Relaxed structures from a DFT study of a C dangling bond (backed by three Si) near the interface of nitrided SiO2 on 4H-SiC(11-20)

They can include metastable forms and reference structures, such as a clean host or a free molecule. Learned potentials proposed many of the starting structures, and made any amorphous part.

A periodic cell (C68H3N12O60Si107, charge -1), relaxed in r2SCAN:
250
Lattice="10.6618 0 0 0 10.0772 0 0.2082 1.0451 27.3764" pbc="T T T"
Si 2.653 0.169 0.598
C 2.73 2.138 0.557
Si 0.954 2.881 0.639
Si 7.935 0.374 0.722
Si 9.95 5.391 0.685
Si 6.19 7.908 0.699
C 6.302 9.7 0.72
Si 6.268 2.847 0.77
Si 4.6 5.309 0.775
Si 0.929 7.848 0.775
N 7.854 2.154 0.902
N 0.877 4.646 0.852
N 6.213 4.61 0.896
N 4.626 7.056 0.904
N 10.007 7.138 0.904
N 1.011 9.609 0.851
Si 5.404 0.249 2.139
C 0.045 2.13 2.133
C 8.935 4.665 2.122
C 3.619 9.663 2.134
Si 0.071 0.239 2.166
C 5.351 2.148 2.24
Si 3.595 2.747 2.196
Si 8.907 2.77 2.161
C 3.587 4.648 2.218
Si 1.825 5.278 2.198
Si 7.165 5.296 2.189
C 1.875 7.157 2.22
C 7.2 7.17 2.152
Si 3.651 7.764 2.2
Si 8.965 7.811 2.179
C 8.972 9.707 2.158
Si 2.728 0.22 3.703
Si 8.062 0.243 3.721
C 2.698 2.122 3.726
C 8.065 2.151 3.748
Si 0.922 2.753 3.715
Si 6.27 2.765 3.75
C 0.936 4.647 3.747
Si 9.821 5.286 3.717
Si 0.957 7.799 3.749
Si 6.302 7.813 3.72
C 0.945 9.691 3.744
C 6.278 9.7 3.748
C 6.285 4.661 3.759
Si 4.498 5.28 3.755
C 4.518 7.18 3.767
C 9.831 7.186 3.751
Si 0.061 0.24 5.275
Si 5.398 0.24 5.269
C 0.051 2.136 5.276
C 5.382 2.137 5.291
Si 3.603 2.753 5.268
Si 8.938 2.762 5.278
C 3.605 4.644 5.291
C 8.94 4.652 5.273
Si 1.828 5.276 5.278
Si 7.164 5.287 5.281
C 1.843 7.173 5.29
C 7.175 7.18 5.279
Si 3.623 7.802 5.283
Si 8.948 7.804 5.279
C 3.615 9.689 5.271
C 8.946 9.691 5.28
C 2.717 2.136 6.822
C 8.049 2.139 6.829
Si 0.941 2.759 6.81
Si 6.271 2.763 6.816
C 0.942 4.647 6.824
C 6.275 4.653 6.828
Si 4.498 5.28 6.819
Si 9.83 5.282 6.809
C 4.505 7.176 6.831
C 9.837 7.176 6.824
Si 0.951 7.799 6.816
Si 6.282 7.804 6.807
C 0.948 9.688 6.829
C 6.278 9.691 6.824
Si 2.724 10.319 6.809
Si 8.055 10.321 6.812
Si 5.39 10.322 8.348
C 5.382 2.14 8.358
C 10.715 2.135 8.36
Si 3.606 2.761 8.358
Si 8.937 2.76 8.361
C 8.94 4.649 8.358
C 3.608 4.65 8.363
Si 1.831 5.28 8.353
Si 7.165 5.284 8.354
C 1.841 7.175 8.356
C 7.172 7.177 8.35
Si 3.617 7.801 8.359
Si 8.948 7.8 8.351
C 3.611 9.691 8.363
C 8.946 9.689 8.361
Si 10.722 10.318 8.366
C 2.713 2.137 9.914
C 8.044 2.137 9.911
Si 0.933 2.755 9.898
Si 6.267 2.765 9.887
C 0.94 4.644 9.897
C 6.275 4.654 9.899
Si 4.5 5.283 9.892
Si 9.825 5.276 9.893
C 4.512 7.18 9.905
C 9.841 7.172 9.89
Si 0.958 7.796 9.887
Si 6.289 7.803 9.881
C 0.949 9.686 9.924
C 6.28 9.691 9.885
Si 2.725 10.318 9.904
Si 8.058 10.32 9.895
C 5.384 2.149 11.425
C 10.706 2.13 11.442
C 8.926 4.642 11.446
C 3.621 4.658 11.435
Si 1.834 5.269 11.424
Si 7.153 5.287 11.433
C 1.851 7.176 11.416
C 7.18 7.184 11.417
Si 3.633 7.801 11.445
Si 8.968 7.8 11.421
C 8.943 9.693 11.443
Si 5.401 10.324 11.411
Si 8.921 2.747 11.458
Si 3.594 2.766 11.452
C 3.613 9.698 11.457
Si 10.72 10.309 11.472
C 2.668 2.145 13.04
C 8.021 2.127 13.042
Si 0.892 2.722 13.008
Si 6.252 2.772 12.978
C 0.932 4.626 12.976
C 6.267 4.662 13.017
Si 4.482 5.29 12.993
Si 9.845 5.284 12.954
C 4.556 7.173 13.016
C 9.891 7.171 12.958
Si 0.998 7.789 12.97
Si 6.322 7.799 12.972
C 6.295 9.694 12.954
Si 2.708 10.337 13.003
Si 8.073 10.299 13.008
C 0.953 9.678 13.08
N 2.015 7.107 14.24
N 10.577 2.006 14.327
N 5.226 2.143 14.261
N 3.493 4.627 14.313
N 7.325 7.14 14.277
Si 1.883 5.371 14.408
Si 8.939 7.818 14.434
N 9.012 9.58 14.351
Si 5.35 10.456 14.371
Si 8.992 2.766 14.535
Si 3.643 2.874 14.466
C 8.998 4.669 14.545
Si 7.241 5.38 14.462
Si 3.591 7.822 14.477
C 3.652 9.687 14.483
Si 10.601 10.33 14.564
H 3.141 10.042 15.388
O 6.349 10.112 15.585
O 0.919 5.155 15.729
O 9.646 7.111 15.748
H 8.414 2.274 15.805
O 6.461 4.932 15.808
Si 9.979 5.5 15.914
O 4.181 7.319 15.908
O 3.142 2.522 15.996
O 0.441 9.899 16.086
O 4.151 4.681 17.129
Si 5.735 5.047 17.228
Si 6.394 10.013 17.166
Si 3.331 3.319 17.413
O 9.537 5.053 17.408
Si 4.633 7.594 17.432
O 5.135 9.118 17.627
O 7.773 9.333 17.593
Si 0.53 9.973 17.72
O 6.41 1.411 17.773
O 5.835 6.563 17.77
O 0.389 1.445 18.13
O 1.897 3.576 18.084
O 6.402 3.996 18.25
O 1.954 9.435 18.271
O 4.217 2.499 18.506
O 3.419 7.334 18.464
O 10.077 9.145 18.574
Si 5.825 2.56 18.717
Si 0.943 2.661 19.022
Si 9.869 5.024 18.989
Si 8.522 9.279 19.018
O 0.429 6.047 19.312
Si 2.743 8.507 19.348
O 10.317 3.538 19.445
O 7.881 8.018 19.796
O 8.611 5.492 19.904
O 8.26 10.587 19.946
O 3.943 9.307 20.067
O 6.299 2.323 20.224
O 1.813 2.157 20.28
O 1.78 7.906 20.503
Si 0.652 6.784 20.745
Si 8.423 6.861 20.776
Si 7.202 1.202 20.973
O 9.892 7.406 21.225
Si 4.557 9.773 21.487
O 6.143 10.141 21.456
O 3.744 1.039 21.836
Si 2.349 1.835 21.761
O 1.023 5.703 21.894
O 7.453 6.622 22.032
O 8.052 1.965 22.119
O 1.175 0.974 22.476
O 4.302 8.577 22.539
O 2.652 3.173 22.624
O 9.671 4.114 22.632
O 6.995 4.217 22.932
Si 8.319 3.276 23.049
Si 10.829 5.149 23.165
Si 6.832 5.793 23.301
O 5.293 6.299 23.55
Si 4.932 7.876 23.856
O 10.166 6.365 23.964
O 6.382 8.519 24.073
Si 1.023 10.844 24.08
Si 2.322 3.398 24.198
O 1.191 4.535 24.238
O 10.137 10.746 24.444
O 1.901 9.577 24.515
O 8.584 2.796 24.573
O 7.69 5.975 24.667
O 1.672 2.056 24.815
O 8.878 8.263 25.027
O 7.568 10.522 24.951
O 3.598 3.782 25.083
Si 9.091 6.668 25.119
O 3.982 8.205 25.13
Si 8.881 1.336 25.21
Si 7.423 8.947 25.214
Si 2.836 9.168 25.775
Si 4.05 4.018 26.62
O 9.545 6.13 26.574
O 6.935 8.393 26.638
O 3.366 10.488 26.599
O 9.145 1.302 26.789
O 5.601 3.527 26.803
H 0.415 3.616 26.781
O 4.099 5.649 26.848
O 1.867 8.362 26.79

A periodic cell (C68H3N12O60Si107, net moment 1 μB), relaxed in r2SCAN:
250
Lattice="10.6618 0 0 0 10.0772 0 0.2082 1.0451 27.3764" pbc="T T T"
Si 2.638 0.171 0.594
C 2.723 2.13 0.56
Si 0.949 2.883 0.633
Si 8.028 0.417 0.716
Si 9.949 5.389 0.678
Si 6.184 7.807 0.699
Si 6.265 2.849 0.776
N 0.874 4.646 0.85
Si 4.584 5.282 0.773
Si 0.935 7.844 0.768
N 1.007 9.607 0.849
C 6.375 9.647 0.819
N 7.856 2.159 0.904
N 6.209 4.603 0.894
N 4.615 7.034 0.904
N 10.008 7.139 0.896
C 0.042 2.131 2.131
C 8.934 4.67 2.122
C 7.202 7.168 2.15
C 3.616 9.66 2.126
Si 0.08 0.242 2.169
Si 5.367 0.271 2.205
C 5.346 2.149 2.243
Si 3.58 2.746 2.199
Si 8.912 2.781 2.174
C 3.58 4.642 2.217
Si 1.817 5.275 2.201
Si 7.162 5.281 2.195
C 1.871 7.156 2.219
Si 3.642 7.753 2.207
Si 8.977 7.802 2.176
C 8.967 9.704 2.157
Si 2.719 0.221 3.711
Si 8.069 0.251 3.732
C 2.693 2.12 3.726
C 8.062 2.154 3.747
Si 0.917 2.755 3.721
C 0.933 4.647 3.746
Si 9.82 5.286 3.724
C 9.827 7.187 3.747
Si 6.296 7.8 3.73
C 0.939 9.689 3.74
C 6.285 9.692 3.739
Si 6.27 2.769 3.762
C 6.282 4.662 3.758
Si 4.492 5.276 3.76
C 4.515 7.177 3.764
Si 0.955 7.796 3.753
Si 0.059 0.242 5.282
Si 5.391 0.243 5.278
C 0.049 2.136 5.274
C 5.38 2.137 5.288
Si 3.598 2.754 5.274
Si 8.937 2.764 5.287
C 3.602 4.644 5.289
C 8.937 4.654 5.272
Si 1.824 5.276 5.284
Si 7.162 5.285 5.288
C 1.839 7.173 5.287
C 7.173 7.18 5.275
Si 3.618 7.799 5.289
Si 8.947 7.803 5.284
C 3.612 9.688 5.265
C 8.944 9.692 5.277
C 2.715 2.136 6.82
C 8.047 2.14 6.827
Si 0.939 2.76 6.816
Si 6.269 2.764 6.823
C 0.94 4.648 6.823
C 6.273 4.653 6.826
Si 4.495 5.28 6.825
Si 9.828 5.283 6.816
C 4.502 7.176 6.828
C 9.834 7.177 6.82
Si 0.949 7.799 6.821
Si 6.279 7.802 6.813
C 0.946 9.688 6.826
C 6.276 9.69 6.815
Si 2.72 10.319 6.814
Si 8.054 10.323 6.818
C 7.17 7.178 8.346
C 5.38 2.14 8.355
C 10.713 2.136 8.358
Si 3.603 2.762 8.364
Si 8.936 2.761 8.367
C 8.938 4.65 8.357
C 3.605 4.651 8.361
Si 1.829 5.28 8.358
Si 7.163 5.285 8.359
C 1.838 7.176 8.353
Si 3.614 7.802 8.364
Si 8.946 7.8 8.355
C 3.609 9.691 8.358
C 8.943 9.69 8.358
Si 5.387 10.323 8.351
Si 10.72 10.319 8.37
C 2.712 2.138 9.912
C 8.043 2.139 9.909
Si 0.932 2.756 9.902
Si 6.266 2.766 9.891
C 0.938 4.645 9.896
C 6.273 4.655 9.896
Si 4.498 5.284 9.896
Si 9.823 5.277 9.898
C 4.51 7.181 9.903
C 9.839 7.173 9.887
Si 0.955 7.797 9.89
Si 6.286 7.804 9.884
C 0.947 9.687 9.921
C 6.278 9.691 9.88
Si 2.723 10.319 9.908
Si 8.056 10.321 9.899
C 10.704 2.132 11.44
C 5.382 2.151 11.422
C 8.924 4.643 11.445
C 3.619 4.66 11.434
Si 1.833 5.27 11.428
Si 7.151 5.289 11.436
C 1.849 7.177 11.414
C 7.178 7.185 11.414
Si 3.631 7.802 11.447
Si 8.965 7.802 11.424
C 8.941 9.694 11.441
Si 5.399 10.326 11.412
Si 8.92 2.749 11.461
Si 3.592 2.768 11.455
C 3.611 9.699 11.454
Si 10.718 10.311 11.475
C 2.667 2.147 13.038
C 8.02 2.129 13.04
Si 0.891 2.724 13.01
Si 6.251 2.774 12.979
C 0.931 4.628 12.975
C 6.266 4.664 13.014
Si 4.481 5.293 12.996
Si 9.844 5.286 12.957
C 4.553 7.175 13.013
C 9.888 7.173 12.956
Si 0.996 7.791 12.971
Si 6.319 7.801 12.973
C 6.294 9.695 12.951
Si 2.706 10.34 13.005
Si 8.071 10.301 13.009
C 0.952 9.68 13.077
N 2.014 7.109 14.237
N 10.575 2.007 14.324
N 5.224 2.145 14.257
N 3.492 4.629 14.311
N 7.323 7.141 14.274
N 9.011 9.582 14.347
Si 1.882 5.373 14.409
Si 8.937 7.82 14.436
Si 5.348 10.459 14.371
Si 8.991 2.768 14.537
Si 3.643 2.876 14.469
C 8.997 4.671 14.544
Si 7.24 5.382 14.463
Si 3.59 7.824 14.478
C 3.651 9.689 14.482
Si 10.6 10.332 14.563
H 3.141 10.044 15.388
O 6.351 10.118 15.581
O 0.918 5.156 15.728
O 9.644 7.113 15.746
H 8.411 2.273 15.805
O 6.457 4.931 15.805
Si 9.978 5.502 15.915
O 4.182 7.319 15.905
O 3.143 2.523 15.997
O 0.443 9.897 16.08
O 4.152 4.683 17.128
Si 5.735 5.05 17.227
Si 6.396 10.016 17.163
Si 3.332 3.321 17.415
O 9.537 5.056 17.408
Si 4.637 7.596 17.429
O 5.136 9.12 17.622
O 7.775 9.335 17.587
Si 0.531 9.973 17.713
O 6.412 1.412 17.775
O 5.839 6.565 17.766
O 0.384 1.446 18.12
O 1.897 3.578 18.082
O 6.406 3.999 18.248
O 1.957 9.441 18.263
O 4.219 2.503 18.508
O 3.423 7.337 18.462
O 10.081 9.144 18.57
Si 5.828 2.565 18.714
Si 0.939 2.66 19.012
Si 9.87 5.023 18.989
Si 8.527 9.281 19.01
O 0.432 6.045 19.314
Si 2.744 8.513 19.339
O 10.317 3.538 19.445
O 7.886 8.022 19.794
O 8.614 5.491 19.908
O 8.266 10.589 19.942
O 3.943 9.318 20.059
O 6.305 2.33 20.223
O 1.808 2.149 20.272
O 1.783 7.914 20.498
Si 0.659 6.79 20.739
Si 8.43 6.865 20.77
Si 7.207 1.206 20.962
O 9.898 7.405 21.23
Si 4.56 9.782 21.474
O 6.146 10.148 21.456
Si 2.346 1.83 21.747
O 3.745 1.043 21.84
O 1.038 5.716 21.898
O 7.462 6.629 22.032
O 8.058 1.964 22.118
O 1.175 0.963 22.468
O 4.299 8.586 22.531
O 2.635 3.166 22.622
O 9.687 4.119 22.64
O 7.005 4.221 22.936
Si 8.33 3.28 23.033
Si 0.183 5.16 23.162
Si 6.839 5.798 23.291
O 5.303 6.309 23.552
Si 4.939 7.886 23.835
O 10.176 6.371 23.97
O 6.392 8.54 24.044
Si 1.018 10.839 24.065
Si 2.31 3.391 24.191
O 1.206 4.552 24.246
O 10.128 10.713 24.427
O 1.909 9.587 24.523
O 8.591 2.792 24.563
O 7.687 5.986 24.667
O 1.635 2.06 24.815
O 7.556 10.532 25.02
O 3.601 3.736 25.084
Si 9.094 6.665 25.113
O 4.008 8.222 25.13
O 8.88 8.265 25.051
Si 8.895 1.336 25.187
Si 7.423 8.943 25.192
Si 2.852 9.173 25.768
Si 4.047 3.983 26.614
O 9.535 6.127 26.577
O 6.888 8.398 26.61
O 3.395 10.49 26.612
O 9.182 1.325 26.772
O 5.598 3.464 26.827
H 0.412 3.617 26.776
O 4.114 5.613 26.84
O 1.889 8.368 26.793

A periodic cell (C68H3N12O60Si107, charge +1), relaxed in r2SCAN:
250
Lattice="10.6618 0 0 0 10.0772 0 0.2082 1.0451 27.3764" pbc="T T T"
Si 2.634 0.169 0.58
C 2.719 2.124 0.556
Si 0.943 2.88 0.622
Si 8.058 0.436 0.707
Si 9.945 5.385 0.668
Si 6.177 7.767 0.697
Si 6.26 2.845 0.769
N 0.869 4.641 0.848
Si 4.573 5.265 0.77
Si 0.936 7.837 0.762
N 1.007 9.602 0.848
N 7.853 2.159 0.904
N 6.203 4.596 0.893
N 4.612 7.02 0.909
N 10.008 7.136 0.894
C 6.421 9.611 0.906
C 0.038 2.128 2.127
C 8.931 4.671 2.121
C 3.61 9.651 2.123
Si 0.086 0.245 2.159
Si 5.345 0.28 2.218
C 5.343 2.146 2.244
Si 3.566 2.74 2.195
Si 8.911 2.783 2.179
C 3.574 4.634 2.217
Si 1.808 5.268 2.2
Si 7.155 5.264 2.196
C 1.867 7.15 2.219
C 7.204 7.166 2.16
Si 3.637 7.742 2.211
Si 8.984 7.789 2.176
C 8.957 9.691 2.167
Si 2.71 0.221 3.712
Si 8.071 0.253 3.739
C 2.687 2.115 3.724
C 8.057 2.152 3.747
Si 0.91 2.752 3.723
C 0.927 4.643 3.746
Si 9.815 5.28 3.73
C 9.823 7.18 3.749
Si 6.29 7.783 3.738
C 0.927 9.681 3.738
C 6.297 9.676 3.747
Si 6.264 2.765 3.768
C 6.276 4.659 3.758
Si 4.482 5.267 3.763
C 4.51 7.17 3.765
Si 0.952 7.788 3.754
Si 0.055 0.242 5.287
Si 5.373 0.247 5.285
C 0.043 2.133 5.273
C 5.371 2.135 5.288
Si 3.588 2.752 5.279
Si 8.932 2.761 5.294
C 3.594 4.64 5.289
C 8.931 4.65 5.273
Si 1.816 5.271 5.289
Si 7.157 5.277 5.296
C 1.833 7.169 5.287
C 7.168 7.173 5.279
Si 3.611 7.793 5.295
Si 8.943 7.798 5.288
C 3.6 9.684 5.264
C 8.94 9.687 5.28
C 2.707 2.133 6.819
C 8.039 2.137 6.827
Si 0.931 2.757 6.822
Si 6.262 2.761 6.831
C 0.933 4.645 6.823
C 6.265 4.649 6.826
Si 4.486 5.275 6.831
Si 9.821 5.278 6.823
C 4.494 7.172 6.828
C 9.827 7.173 6.821
Si 0.942 7.796 6.825
Si 6.27 7.795 6.819
C 0.938 9.684 6.826
C 6.271 9.683 6.81
Si 2.711 10.318 6.821
Si 8.048 10.322 6.824
C 7.162 7.174 8.347
C 5.371 2.137 8.355
C 10.705 2.133 8.357
Si 3.595 2.76 8.37
Si 8.929 2.758 8.373
C 3.597 4.648 8.362
C 8.93 4.647 8.358
Si 1.821 5.277 8.365
Si 7.156 5.28 8.366
C 1.83 7.172 8.353
Si 3.605 7.798 8.37
Si 8.937 7.797 8.36
C 3.6 9.688 8.358
C 8.935 9.686 8.358
Si 5.374 10.323 8.356
Si 10.712 10.318 8.376
C 2.704 2.135 9.912
C 8.035 2.136 9.909
Si 0.924 2.754 9.908
Si 6.258 2.764 9.896
C 0.93 4.643 9.897
C 6.265 4.652 9.897
Si 4.49 5.281 9.902
Si 9.815 5.274 9.905
C 4.501 7.178 9.903
C 9.831 7.17 9.888
Si 0.947 7.795 9.895
Si 6.277 7.8 9.889
C 0.939 9.684 9.921
C 6.271 9.688 9.877
Si 2.714 10.317 9.914
Si 8.048 10.32 9.905
C 5.374 2.148 11.423
C 10.697 2.129 11.441
C 8.916 4.641 11.446
C 3.611 4.657 11.435
Si 1.825 5.267 11.434
Si 7.143 5.286 11.442
C 1.841 7.174 11.414
C 7.169 7.182 11.414
Si 8.957 7.8 11.429
C 8.933 9.691 11.441
Si 5.39 10.325 11.417
Si 8.912 2.747 11.468
Si 3.584 2.766 11.461
Si 3.622 7.799 11.453
C 3.603 9.696 11.455
Si 10.711 10.31 11.48
C 6.286 9.693 12.95
C 2.66 2.145 13.04
C 8.012 2.127 13.042
Si 0.883 2.723 13.016
Si 6.244 2.772 12.984
C 0.923 4.626 12.977
C 6.259 4.662 13.015
Si 4.474 5.291 13.001
Si 9.836 5.283 12.963
C 4.545 7.173 13.013
C 9.88 7.171 12.956
Si 0.988 7.789 12.976
Si 6.311 7.798 12.978
Si 2.699 10.338 13.01
Si 8.063 10.3 13.015
C 0.944 9.677 13.077
N 2.007 7.106 14.237
N 10.567 2.005 14.324
N 5.217 2.143 14.256
N 3.484 4.626 14.311
N 7.316 7.139 14.273
N 9.004 9.58 14.346
Si 1.874 5.371 14.415
Si 8.928 7.818 14.441
Si 5.342 10.457 14.376
Si 8.984 2.767 14.544
Si 3.636 2.875 14.476
C 8.99 4.669 14.547
Si 7.233 5.379 14.469
Si 3.582 7.822 14.483
C 3.644 9.687 14.484
Si 10.593 10.33 14.569
H 3.137 10.042 15.391
O 6.35 10.116 15.579
O 0.91 5.154 15.729
O 9.638 7.111 15.746
H 8.402 2.269 15.808
O 6.448 4.926 15.805
Si 9.971 5.5 15.922
O 4.178 7.314 15.904
O 3.138 2.519 16
O 0.438 9.89 16.078
O 4.146 4.679 17.127
Si 5.729 5.045 17.232
Si 6.392 10.013 17.164
Si 3.327 3.318 17.421
O 9.527 5.053 17.411
Si 4.633 7.592 17.429
O 5.13 9.117 17.616
O 7.772 9.332 17.587
Si 0.526 9.969 17.714
O 6.406 1.41 17.774
O 5.836 6.562 17.765
O 0.373 1.443 18.111
O 1.889 3.574 18.081
O 6.402 3.996 18.25
O 1.954 9.441 18.261
O 4.214 2.501 18.514
O 3.417 7.333 18.46
O 10.078 9.136 18.568
Si 5.824 2.562 18.717
Si 0.929 2.654 19.006
Si 9.863 5.017 18.992
Si 8.524 9.276 19.009
O 0.425 6.039 19.316
Si 2.74 8.51 19.335
O 10.309 3.531 19.446
O 7.883 8.018 19.794
O 8.608 5.484 19.914
O 8.265 10.584 19.943
O 3.941 9.315 20.056
O 6.305 2.327 20.226
O 1.799 2.136 20.263
O 1.779 7.914 20.496
Si 0.656 6.788 20.737
Si 8.428 6.862 20.768
Si 7.206 1.2 20.96
O 9.895 7.398 21.235
Si 4.558 9.78 21.467
O 6.143 10.144 21.459
Si 2.341 1.821 21.734
O 3.74 1.039 21.84
O 1.041 5.716 21.899
O 7.462 6.629 22.036
O 8.057 1.955 22.123
O 1.17 0.955 22.462
O 4.294 8.586 22.53
O 2.624 3.159 22.612
O 9.688 4.115 22.643
O 7.005 4.215 22.941
Si 8.331 3.276 23.026
Si 0.186 5.158 23.157
Si 6.837 5.793 23.285
O 5.302 6.305 23.555
Si 4.938 7.882 23.825
O 10.179 6.366 23.974
O 6.389 8.543 24.042
Si 1.018 10.832 24.055
Si 2.303 3.382 24.179
O 1.206 4.548 24.248
O 10.129 10.696 24.43
O 1.908 9.582 24.524
O 8.595 2.788 24.563
O 7.68 5.987 24.67
O 1.629 2.053 24.814
O 7.553 10.534 25.047
O 3.598 3.717 25.077
Si 9.09 6.658 25.105
O 4.016 8.216 25.134
O 8.879 8.261 25.06
Si 8.9 1.333 25.174
Si 7.425 8.941 25.18
Si 2.857 9.165 25.757
Si 4.042 3.969 26.6
O 9.523 6.122 26.578
O 6.883 8.408 26.608
O 3.405 10.48 26.615
O 9.193 1.322 26.771
O 5.594 3.439 26.831
H 0.404 3.613 26.769
O 4.116 5.597 26.836
O 1.897 8.364 26.794

A periodic cell (C68H3N12O60Si107, charge +2, net moment 1 μB), relaxed in r2SCAN:
250
Lattice="10.6618 0 0 0 10.0772 0 0.2082 1.0451 27.3764" pbc="T T T"
Si 2.635 0.171 0.57
C 2.72 2.126 0.553
Si 0.944 2.88 0.616
Si 8.042 0.427 0.694
Si 9.942 5.387 0.66
Si 6.179 7.788 0.681
Si 6.261 2.85 0.762
Si 4.575 5.275 0.76
Si 0.934 7.838 0.753
C 6.395 9.631 0.848
N 7.85 2.159 0.905
N 0.866 4.641 0.85
N 6.202 4.6 0.894
N 4.613 7.027 0.908
N 10.008 7.136 0.896
N 1.008 9.602 0.853
C 0.037 2.13 2.128
C 8.931 4.671 2.12
C 3.609 9.655 2.124
Si 0.078 0.246 2.154
Si 5.356 0.276 2.199
C 5.342 2.148 2.241
Si 3.567 2.743 2.186
Si 8.906 2.784 2.169
C 3.574 4.638 2.215
Si 1.808 5.271 2.193
Si 7.153 5.276 2.188
C 1.865 7.152 2.22
C 7.198 7.167 2.152
Si 3.637 7.749 2.199
Si 8.976 7.798 2.164
C 8.957 9.698 2.158
Si 2.712 0.222 3.701
Si 8.064 0.254 3.724
C 2.687 2.117 3.723
C 8.055 2.153 3.747
Si 0.907 2.754 3.715
C 0.926 4.644 3.747
Si 9.809 5.284 3.719
C 9.819 7.183 3.747
Si 0.949 7.793 3.745
Si 6.29 7.795 3.724
C 0.928 9.684 3.74
C 6.283 9.686 3.743
Si 6.259 2.768 3.758
C 6.276 4.661 3.757
Si 4.48 5.271 3.754
C 4.507 7.173 3.765
Si 0.051 0.244 5.278
Si 5.379 0.246 5.274
C 0.04 2.135 5.274
C 5.37 2.137 5.288
Si 3.585 2.753 5.272
Si 8.925 2.764 5.286
C 3.594 4.642 5.289
C 8.93 4.653 5.272
Si 1.812 5.273 5.282
Si 7.15 5.283 5.287
C 1.83 7.17 5.289
C 7.164 7.177 5.277
Si 3.61 7.798 5.287
Si 8.939 7.804 5.279
C 3.6 9.686 5.266
C 8.934 9.691 5.278
C 2.705 2.135 6.821
C 8.037 2.14 6.828
Si 0.925 2.76 6.818
Si 6.255 2.764 6.824
C 0.931 4.647 6.825
C 6.264 4.652 6.826
Si 4.481 5.278 6.825
Si 9.815 5.281 6.816
C 4.492 7.174 6.83
C 9.824 7.175 6.821
Si 0.939 7.801 6.821
Si 6.269 7.803 6.813
C 0.935 9.687 6.828
C 6.266 9.688 6.816
Si 2.711 10.321 6.814
Si 8.044 10.325 6.817
C 7.159 7.176 8.348
C 5.369 2.14 8.356
C 10.703 2.135 8.361
Si 3.589 2.762 8.368
Si 8.922 2.761 8.371
C 3.597 4.65 8.363
C 8.929 4.649 8.36
Si 1.815 5.279 8.363
Si 7.149 5.284 8.362
C 1.828 7.173 8.356
Si 3.606 7.804 8.369
Si 8.935 7.803 8.358
C 3.598 9.691 8.361
C 8.933 9.689 8.359
Si 5.377 10.326 8.353
Si 10.71 10.322 8.374
C 2.703 2.138 9.916
C 8.034 2.138 9.913
Si 0.919 2.756 9.91
Si 6.251 2.767 9.896
C 0.931 4.645 9.9
C 6.265 4.654 9.899
Si 4.484 5.283 9.902
Si 9.81 5.276 9.905
C 4.499 7.179 9.906
C 9.83 7.171 9.888
Si 0.947 7.8 9.9
Si 6.278 7.805 9.891
C 0.936 9.687 9.924
C 6.268 9.691 9.881
Si 2.716 10.321 9.916
Si 8.047 10.324 9.906
C 10.698 2.132 11.447
C 5.374 2.15 11.425
C 3.612 4.659 11.438
Si 1.821 5.269 11.439
Si 7.139 5.286 11.445
C 1.841 7.174 11.417
C 7.17 7.182 11.416
Si 8.958 7.803 11.436
C 8.935 9.692 11.441
Si 5.392 10.329 11.423
Si 8.909 2.749 11.472
Si 3.58 2.768 11.468
C 8.919 4.642 11.45
Si 3.626 7.803 11.462
C 3.601 9.698 11.461
Si 10.714 10.315 11.489
C 2.663 2.149 13.045
C 8.015 2.128 13.046
Si 0.883 2.724 13.025
Si 6.241 2.774 12.99
C 0.928 4.628 12.983
C 6.261 4.663 13.017
Si 4.473 5.292 13.008
Si 9.833 5.282 12.973
C 4.546 7.174 13.018
C 9.883 7.172 12.957
Si 0.992 7.796 12.99
Si 6.315 7.802 12.987
C 6.287 9.693 12.952
Si 2.704 10.344 13.022
Si 8.062 10.305 13.024
C 0.944 9.68 13.081
N 2.015 7.108 14.238
N 10.568 2.006 14.33
N 5.218 2.143 14.258
N 3.485 4.627 14.312
N 7.322 7.138 14.274
N 9.013 9.577 14.342
Si 1.877 5.374 14.428
Si 5.349 10.459 14.39
Si 3.639 2.876 14.492
Si 7.233 5.376 14.481
Si 3.59 7.825 14.5
Si 8.93 7.816 14.459
C 3.648 9.691 14.491
Si 8.985 2.769 14.556
C 8.994 4.67 14.554
Si 10.603 10.335 14.589
H 3.149 10.043 15.405
O 6.368 10.109 15.577
O 0.912 5.157 15.734
H 8.4 2.261 15.813
O 6.444 4.923 15.806
O 9.646 7.11 15.752
Si 9.974 5.497 15.941
O 4.189 7.309 15.906
O 3.137 2.519 16.006
O 0.445 9.883 16.082
O 4.148 4.674 17.124
Si 5.731 5.041 17.243
Si 6.402 10.011 17.171
Si 3.328 3.317 17.435
O 9.522 5.046 17.417
Si 4.639 7.59 17.44
O 5.135 9.117 17.606
O 7.782 9.33 17.585
Si 0.534 9.965 17.73
O 6.406 1.414 17.759
O 5.843 6.56 17.764
O 0.38 1.441 18.104
O 1.887 3.573 18.082
O 6.407 3.99 18.252
O 1.964 9.435 18.261
O 4.218 2.497 18.518
O 3.418 7.328 18.456
O 10.083 9.129 18.569
Si 5.829 2.555 18.723
Si 0.929 2.65 19.011
Si 9.859 5.01 19.006
Si 8.529 9.268 19.016
O 0.422 6.032 19.316
Si 2.744 8.502 19.343
O 10.305 3.521 19.445
O 7.883 8.008 19.788
O 8.601 5.477 19.917
O 8.269 10.577 19.942
O 3.953 9.299 20.054
O 6.311 2.314 20.225
O 1.802 2.129 20.26
O 1.777 7.907 20.494
Si 0.654 6.782 20.74
Si 8.424 6.856 20.773
Si 7.211 1.189 20.968
O 9.893 7.393 21.232
Si 4.563 9.771 21.47
O 6.149 10.131 21.459
Si 2.347 1.815 21.733
O 3.747 1.033 21.828
O 1.04 5.707 21.897
O 7.456 6.626 22.037
O 8.06 1.946 22.126
O 1.177 0.947 22.46
O 4.291 8.581 22.534
O 2.629 3.153 22.608
O 9.685 4.11 22.637
O 7.003 4.209 22.937
Si 8.33 3.271 23.027
Si 0.184 5.148 23.156
Si 6.833 5.785 23.286
O 5.3 6.299 23.559
Si 4.94 7.876 23.826
O 10.18 6.358 23.973
O 6.391 8.539 24.04
Si 1.02 10.826 24.052
Si 2.304 3.375 24.174
O 1.202 4.536 24.247
O 10.132 10.696 24.427
O 1.905 9.572 24.524
O 8.594 2.787 24.564
O 7.679 5.979 24.669
O 1.64 2.043 24.812
O 3.597 3.721 25.073
Si 9.088 6.653 25.098
O 4.02 8.211 25.138
O 8.882 8.255 25.057
O 7.557 10.527 25.051
Si 8.902 1.33 25.173
Si 7.427 8.934 25.177
Si 2.858 9.159 25.751
Si 4.044 3.976 26.59
O 9.521 6.119 26.576
O 6.886 8.39 26.605
O 3.4 10.477 26.614
O 9.199 1.329 26.77
O 5.593 3.45 26.827
H 0.4 3.609 26.768
O 4.108 5.603 26.837
O 1.901 8.359 26.797
